Relaxed point defects in WMo2Ni3Pd3 (Pmmn)

Each is one defect in a periodic cell, named by the atoms that it adds and removes. Nearby atoms may have rearranged, and its site needn't be the most stable one. Unless it was free, the lattice is the bulk crystal's, which may come from another functional.

One Ni vacancy (Mo24Ni35Pd36W12), relaxed in r2SCAN:
107
Lattice="7.996 -4.3317 0 -7.996 -8.6634 0 -15.992 -17.3268 -14.0491" pbc="T T T"
Ni -17.99 -27.091 -13.587
Ni -15.339 -27.073 -13.629
Ni -17.991 -22.751 -13.611
Ni -9.998 -22.752 -13.587
Ni -20.664 -22.742 -13.607
Ni -15.302 -22.737 -13.611
Ni -12.658 -22.743 -13.636
Ni -15.405 -18.417 -13.616
Ni -12.587 -18.417 -13.619
W -17.99 -24.915 -12.302
Mo -15.313 -24.904 -12.29
Mo -12.666 -24.901 -12.29
W -17.989 -20.585 -12.287
Mo -15.318 -20.582 -12.306
Mo -12.674 -20.585 -12.312
W -9.998 -20.585 -12.291
Mo -7.309 -20.559 -12.284
Mo -12.684 -16.234 -12.283
Ni -19.305 -22.737 -11.404
Ni -16.666 -22.748 -11.407
Ni -13.986 -22.741 -11.402
Ni -11.32 -22.745 -11.4
Ni -16.683 -18.419 -11.388
Ni -13.994 -18.401 -11.434
Ni -11.305 -18.422 -11.392
Ni -8.68 -18.405 -11.398
Ni -6.003 -18.409 -11.394
Pd -11.325 -24.907 -9.964
Pd -16.656 -20.583 -9.968
Pd -13.992 -20.569 -9.976
Pd -11.328 -20.582 -9.968
Pd -8.667 -20.574 -9.967
Pd -13.995 -16.245 -9.953
Pd -11.326 -16.243 -9.972
Pd -8.665 -16.243 -9.967
Pd -5.997 -16.244 -9.962
Mo -12.667 -22.739 -9.062
W -9.986 -22.744 -9.064
Mo -15.315 -18.412 -9.064
Mo -12.672 -18.412 -9.062
W -10.004 -18.41 -9.066
Mo -7.331 -18.409 -9.058
Mo -12.665 -14.079 -9.063
W -9.997 -14.079 -9.073
Mo -7.318 -14.077 -9.064
Pd -9.997 -20.576 -7.516
Pd -7.327 -20.581 -7.486
Pd -12.667 -16.25 -7.487
Pd -9.998 -16.245 -7.519
Pd -7.324 -16.241 -7.485
Pd -4.669 -16.243 -7.485
Pd -9.992 -11.91 -7.517
Pd -7.322 -11.907 -7.486
Pd -4.671 -11.906 -7.487
Pd -8.673 -18.409 -6.564
Pd -11.321 -14.078 -6.567
Pd -8.668 -14.075 -6.565
Pd -3.324 -14.074 -6.562
Pd -11.332 -18.411 -6.547
Pd -6.001 -18.415 -6.535
Pd -5.994 -14.067 -6.533
Pd -8.66 -9.747 -6.549
Pd -5.998 -9.748 -6.485
Mo -8.683 -16.242 -4.982
W -5.998 -16.239 -4.987
Mo -3.309 -16.241 -4.987
Mo -8.656 -11.906 -4.979
Mo -3.342 -11.906 -4.973
Mo -0.663 -11.915 -5
W -6.008 -7.591 -4.951
Mo -3.336 -7.586 -5
W -5.987 -11.898 -4.932
Pd -9.999 -14.08 -4.083
Pd -7.323 -14.088 -4.102
Pd -4.651 -14.094 -4.088
Pd -1.975 -14.074 -4.091
Pd -2.022 -9.751 -4.088
Pd 0.65 -9.724 -4.093
Pd -4.673 -5.396 -4.105
Pd -7.299 -9.742 -3.986
Pd -4.697 -9.742 -3.985
Ni -9.995 -11.921 -2.654
Ni -1.997 -11.919 -2.659
Ni -2.001 -7.581 -2.657
Ni 0.666 -7.567 -2.653
Ni -4.636 -7.53 -2.654
Ni -7.364 -11.959 -2.644
Ni -4.617 -11.969 -2.64
Ni 0.618 -11.85 -2.648
Ni 3.335 -7.563 -2.648
Mo -3.242 -14.085 -1.764
Mo -8.603 -9.766 -1.753
Mo -3.393 -9.769 -1.755
Mo -0.754 -9.746 -1.755
W 1.998 -9.702 -1.772
Mo -3.364 -5.421 -1.755
Mo -0.642 -5.417 -1.765
W 1.992 -5.382 -1.771
W -5.998 -7.772 -0.576
Ni -0.714 -11.944 -0.462
Ni -3.283 -7.615 -0.465
Ni 1.991 -3.226 -0.461
Ni -3.329 -11.912 -0.441
Ni -0.653 -7.585 -0.436
Ni 2.007 -7.552 -0.444
Ni 4.681 -7.594 -0.437
Ni -0.686 -3.248 -0.445
